Relaxed structures from a DFT study of HfCp(NMe2)3 adsorbed on hydroxylated hexagonal La2O3(0001), with 10.0 OH per nm²

They can include metastable forms and reference structures, such as a clean host or a free molecule. Learned potentials proposed many of the starting structures, and made any amorphous part.

A slab (C11H35HfLa36N3O60), relaxed in r2SCAN+rVV10 with the first 45 atoms held:
146
Lattice="11.7859 0 0 -5.893 10.2069 0 0 0 36" pbc="T T F"
O 1.963 1.134 5
O 5.891 1.134 5
O 9.82 1.134 5
O -0.001 4.536 5
O 3.927 4.536 5
O 7.856 4.536 5
O -1.966 7.938 5
O 1.963 7.938 5
O 5.891 7.938 5
La -0.001 2.267 5.603
La 3.928 2.267 5.603
La 7.856 2.267 5.603
La -1.965 5.67 5.603
La 1.963 5.67 5.603
La 5.892 5.67 5.603
La -3.93 9.072 5.603
La -0.001 9.072 5.603
La 3.928 9.072 5.603
O 3.926 0 7.106
O 7.855 0 7.106
O 11.784 0 7.106
O 1.962 3.402 7.106
O 5.891 3.402 7.106
O 9.82 3.402 7.106
O -0.002 6.805 7.106
O 3.926 6.805 7.106
O 7.855 6.805 7.106
La 1.96 1.131 8.585
La 5.888 1.131 8.585
La 9.817 1.131 8.585
La -0.005 4.533 8.585
La 3.924 4.533 8.585
La 7.853 4.533 8.585
La -1.969 7.936 8.585
La 1.96 7.936 8.585
La 5.888 7.936 8.585
O -0.004 2.265 9.241
O 3.924 2.265 9.241
O 7.853 2.265 9.241
O -1.968 5.668 9.241
O 1.96 5.668 9.241
O 5.889 5.668 9.241
O -3.933 9.07 9.241
O -0.004 9.07 9.241
O 3.924 9.07 9.241
O 5.88 1.047 11.014
O 1.896 1.16 11.033
O 5.883 7.932 10.954
O 9.882 1.167 11.052
O 3.977 4.569 11.097
O 7.778 4.566 11.073
O -1.907 7.885 11.13
O 1.938 7.917 11.127
O -0.002 4.567 11.272
La 3.905 2.219 11.67
La 7.852 2.224 11.683
La 5.885 5.78 11.733
La -3.966 9.075 11.737
La 0.002 9.077 11.678
La 0.001 2.247 11.781
La -2.074 5.631 11.75
La 2.053 5.656 11.751
La 3.991 9.096 11.753
O 5.847 2.79 13.207
O 6.015 9.849 13.211
O 2.456 3.216 13.3
O 9.202 3.27 13.332
O -4.048 7.152 13.292
O 4.065 7.217 13.28
O 3.655 0.164 13.389
O 8.09 0.283 13.435
H 5.882 3.663 13.68
O -1.677 5.863 14.109
O 1.741 5.856 14.139
O 0.048 8.703 14.054
O -0.076 2.327 14.301
O 5.872 5.175 14.257
La 5.906 0.819 14.747
La 1.954 1.297 14.685
La 5.891 7.803 14.718
La 9.663 1.419 14.834
La 3.683 4.606 14.835
La 8.076 4.688 14.851
La -2.016 8.006 14.91
La 2.077 7.992 14.998
La 0.01 4.604 15.077
O 4.147 2.273 15.65
O 4.15 9.341 15.612
O 7.487 2.411 15.74
O -4.146 9.408 15.873
O -1.853 3.656 16.343
O 3.865 6.554 16.26
O -3.849 6.672 16.308
O 0.041 6.847 16.268
O 1.841 3.534 16.362
O -1.189 9.691 16.513
H 3.986 2.31 16.597
H 4.007 9.364 16.587
H 7.541 2.184 16.697
H -4.092 8.927 16.705
O 1.585 9.823 16.844
H 0.642 9.62 16.996
H -1.907 10.139 16.968
H -0.265 0.601 17.157
H 3.978 6.728 17.197
H -0.064 6.989 17.212
H 1.857 3.527 17.323
H 9.632 3.639 17.254
H 7.952 6.553 17.262
H 5.705 8.406 17.685
H 5.627 2.849 17.758
H 10.24 1.612 17.868
C 10.901 0.757 18.057
H 5.452 1.128 18.149
H 7.717 3.961 18.11
H 1.808 7.106 18.371
N 4.243 9.77 18.384
C 5.891 2.068 18.492
H -0.393 8.66 18.465
N 7.331 1.952 18.635
C 5.135 8.654 18.598
H -0.209 1.063 18.869
H 4.583 7.763 18.9
Hf 8.19 0.034 19.023
C 7.864 3.259 18.954
H 8.926 3.195 19.198
C 1.534 7.776 19.176
C 0.373 8.582 19.225
H 5.407 2.349 19.443
H 5.884 8.858 19.38
H 7.362 3.724 19.816
C 2.279 8.016 20.356
C 0.416 9.334 20.425
N 9.119 1.069 20.624
H 3.218 7.558 20.628
H 10.967 0.063 20.654
H -0.324 10.05 20.754
C 1.589 8.97 21.126
H 7.328 2.038 21.175
C 10.315 0.639 21.307
C 8.321 1.821 21.569
H 10.894 1.493 21.695
H 8.793 2.779 21.844
H 1.912 9.37 22.074
H 10.088 0.003 22.185
H 8.181 1.269 22.517

A slab (C11H35HfLa36N3O60), relaxed in r2SCAN+rVV10 with the first 45 atoms held:
146
Lattice="11.7859 0 0 -5.893 10.2069 0 0 0 36" pbc="T T F"
O 1.963 1.134 5
O 5.891 1.134 5
O 9.82 1.134 5
O -0.001 4.536 5
O 3.927 4.536 5
O 7.856 4.536 5
O -1.966 7.938 5
O 1.963 7.938 5
O 5.891 7.938 5
La -0.001 2.267 5.603
La 3.928 2.267 5.603
La 7.856 2.267 5.603
La -1.965 5.67 5.603
La 1.963 5.67 5.603
La 5.892 5.67 5.603
La -3.93 9.072 5.603
La -0.001 9.072 5.603
La 3.928 9.072 5.603
O 3.926 0 7.106
O 7.855 0 7.106
O 11.784 0 7.106
O 1.962 3.402 7.106
O 5.891 3.402 7.106
O 9.82 3.402 7.106
O -0.002 6.805 7.106
O 3.926 6.805 7.106
O 7.855 6.805 7.106
La 1.96 1.131 8.585
La 5.888 1.131 8.585
La 9.817 1.131 8.585
La -0.005 4.533 8.585
La 3.924 4.533 8.585
La 7.853 4.533 8.585
La -1.969 7.936 8.585
La 1.96 7.936 8.585
La 5.888 7.936 8.585
O -0.004 2.265 9.241
O 3.924 2.265 9.241
O 7.853 2.265 9.241
O -1.968 5.668 9.241
O 1.96 5.668 9.241
O 5.889 5.668 9.241
O -3.933 9.07 9.241
O -0.004 9.07 9.241
O 3.924 9.07 9.241
O 5.877 1.06 11.008
O 1.882 1.159 11.037
O 9.895 1.191 11.032
O 5.889 7.938 10.959
O 3.967 4.57 11.11
O 7.785 4.566 11.099
O -1.902 7.862 11.108
O 1.939 7.915 11.14
O -0.002 4.547 11.225
La 3.895 2.217 11.675
La 7.854 2.207 11.7
La 5.881 5.783 11.728
La -3.944 9.052 11.708
La -0.009 9.087 11.665
La 3.99 9.125 11.743
La -0.009 2.255 11.798
La -2.053 5.623 11.75
La 2.033 5.646 11.755
O 5.814 2.776 13.239
O -5.692 9.948 13.194
O 3.648 0.089 13.335
O 2.434 3.161 13.314
O -4.011 7.094 13.289
O 4.066 7.287 13.268
O 8.171 0.262 13.404
O 9.205 3.222 13.352
H 5.873 3.659 13.688
O 0.049 8.726 13.998
O -1.591 5.821 14.135
O 1.724 5.81 14.136
O 5.839 5.194 14.239
La 1.831 1.121 14.554
O -0.087 2.403 14.575
La 5.837 0.798 14.8
La 3.675 4.559 14.848
La 8.082 4.738 14.784
La 5.897 7.745 14.752
La 9.579 1.455 14.949
La -1.973 7.992 14.911
La 2.129 8.029 14.862
La 0.043 4.683 15.29
O 3.864 2.178 15.738
O 7.306 2.573 15.747
O 4.439 9.474 15.713
O -4.077 9.3 15.818
O 3.885 6.69 16.096
O 7.935 6.627 16.313
O 0.049 6.97 16.265
O 1.741 9.997 16.333
O -1.977 3.724 16.431
H 4.057 9.285 16.578
O -1.097 9.646 16.557
H 3.792 2.026 16.688
H 7.422 2.368 16.682
H -4.078 8.876 16.681
O 2.139 4.278 16.877
H 2.134 3.307 17.005
H 5.704 4.955 17.037
H 3.817 6.351 17.01
H -0.077 7.549 17.024
H 1.097 9.863 17.041
H -1.773 10.02 17.128
H 9.506 3.75 17.343
H 7.954 6.505 17.266
H 0.487 1.248 17.433
H 4.884 3.527 17.704
H 2.567 0.343 18.03
H 0.022 2.87 17.973
C 5.311 4.503 17.967
H 5.518 7.057 18.203
C 0.574 1.973 18.267
H -0.271 5.423 18.27
N 1.954 2.273 18.605
H 6.185 4.295 18.607
N 4.334 5.357 18.613
H 1.623 7.278 18.572
C 2.634 1.029 18.893
C 4.964 6.59 19.035
H 3.684 1.204 19.136
H 0.03 1.515 19.113
Hf 2.595 4.292 19.139
C 0.377 5.521 19.128
C 1.365 6.516 19.294
H 4.222 7.313 19.376
H 2.187 0.479 19.738
H 5.688 6.439 19.853
C 0.396 4.687 20.273
H -0.232 3.826 20.447
N 3.696 3.339 20.638
H 5.475 4.46 20.591
C 1.982 6.309 20.552
H 2.785 6.89 20.977
H 2.045 2.158 21.211
C 4.933 3.779 21.242
C 1.382 5.185 21.156
H 5.595 2.927 21.469
C 3.041 2.435 21.561
H 3.616 1.506 21.707
H 1.648 4.763 22.113
H 4.762 4.3 22.201
H 2.93 2.891 22.561

A slab (C11H35HfLa36N3O60), relaxed in r2SCAN+rVV10 with the first 45 atoms held:
146
Lattice="11.7859 0 0 -5.893 10.2069 0 0 0 36" pbc="T T F"
O 1.963 1.134 5
O 5.891 1.134 5
O 9.82 1.134 5
O -0.001 4.536 5
O 3.927 4.536 5
O 7.856 4.536 5
O -1.966 7.938 5
O 1.963 7.938 5
O 5.891 7.938 5
La -0.001 2.267 5.603
La 3.928 2.267 5.603
La 7.856 2.267 5.603
La -1.965 5.67 5.603
La 1.963 5.67 5.603
La 5.892 5.67 5.603
La -3.93 9.072 5.603
La -0.001 9.072 5.603
La 3.928 9.072 5.603
O 3.926 0 7.106
O 7.855 0 7.106
O 11.784 0 7.106
O 1.962 3.402 7.106
O 5.891 3.402 7.106
O 9.82 3.402 7.106
O -0.002 6.805 7.106
O 3.926 6.805 7.106
O 7.855 6.805 7.106
La 1.96 1.131 8.585
La 5.888 1.131 8.585
La 9.817 1.131 8.585
La -0.005 4.533 8.585
La 3.924 4.533 8.585
La 7.853 4.533 8.585
La -1.969 7.936 8.585
La 1.96 7.936 8.585
La 5.888 7.936 8.585
O -0.004 2.265 9.241
O 3.924 2.265 9.241
O 7.853 2.265 9.241
O -1.968 5.668 9.241
O 1.96 5.668 9.241
O 5.889 5.668 9.241
O -3.933 9.07 9.241
O -0.004 9.07 9.241
O 3.924 9.07 9.241
O 5.883 1.048 11.011
O 1.893 1.163 11.045
O 9.887 1.183 11.04
O 5.89 7.934 10.959
O 3.982 4.566 11.098
O 7.783 4.576 11.088
O -1.927 7.887 11.129
O 1.932 7.898 11.132
O 0 4.561 11.257
La 3.914 2.213 11.681
La 7.853 2.224 11.682
La -2.059 5.631 11.749
La 5.884 5.786 11.74
La -0.002 9.071 11.657
La 3.985 9.111 11.741
La -0.003 2.245 11.799
La 2.052 5.638 11.75
La -3.978 9.086 11.752
O 5.865 2.771 13.214
O 5.947 9.874 13.225
O 2.531 3.194 13.341
O 9.21 3.259 13.326
O -4.055 7.177 13.322
O 4.049 7.259 13.296
O 3.627 0.157 13.435
O 8.148 0.223 13.393
H 5.883 3.643 13.684
O 0.023 8.673 13.991
O 1.731 5.807 14.131
O -1.686 5.86 14.126
O 5.863 5.186 14.25
O -0.055 2.374 14.333
La 5.876 7.838 14.745
La 5.899 0.771 14.769
La 1.978 1.341 14.757
La 9.681 1.403 14.81
La 8.073 4.711 14.821
La 3.693 4.593 14.876
La -2.034 8.024 14.9
La 2.094 7.999 14.861
La -0.001 4.643 15.164
O 7.456 2.458 15.705
O 4.18 2.239 15.757
O 4.317 9.452 15.835
O -4.127 9.395 15.855
O 3.888 6.633 16.222
O 7.92 6.655 16.324
O 0.088 6.877 16.294
O -1.898 3.612 16.386
O 1.861 3.587 16.366
O 1.657 9.863 16.427
H 7.596 2.186 16.619
H 3.718 9.442 16.594
O -1.134 9.615 16.566
H 4.114 2.346 16.72
H -4.097 8.932 16.697
H 0.895 9.673 16.993
H -1.796 10.141 17.023
H 5.803 3.824 17.142
H 3.888 6.93 17.135
H -0.073 7.426 17.068
H 9.637 3.55 17.31
H 2.004 3.7 17.32
H 7.981 6.55 17.277
H 6.002 1.453 17.913
H 4.629 4.888 17.931
H 2.327 1.559 18.056
C 5.354 4.088 18.113
H 1.763 6.102 18.128
H -0.07 4.48 18.296
H 0.986 0.574 18.645
H -3.27 10.094 18.575
N 4.723 2.937 18.73
H 6.167 4.505 18.735
C 2.051 0.801 18.802
C 5.67 1.846 18.883
C 2.061 5.75 19.125
H 0.165 3.001 19.246
C 0.367 4.073 19.219
N 1.795 4.329 19.28
H 3.128 5.965 19.253
H 5.215 1.006 19.419
H 6.572 2.153 19.439
H 1.512 6.348 19.87
Hf 3.197 3.093 20.123
H -0.162 4.547 20.061
N 2.316 1.266 20.156
H 0.869 0.013 21.039
H -3.397 9.529 20.959
C 1.939 0.26 21.118
H 4.745 5.582 21.245
H 6.024 3.244 21.548
C 4.327 4.683 21.677
C 5.006 3.45 21.841
H 2.13 0.596 22.136
C 3.011 4.532 22.176
H 2.244 5.291 22.184
C 4.106 2.534 22.423
C 2.87 3.201 22.627
H 4.317 1.501 22.655
H 1.975 2.77 23.049
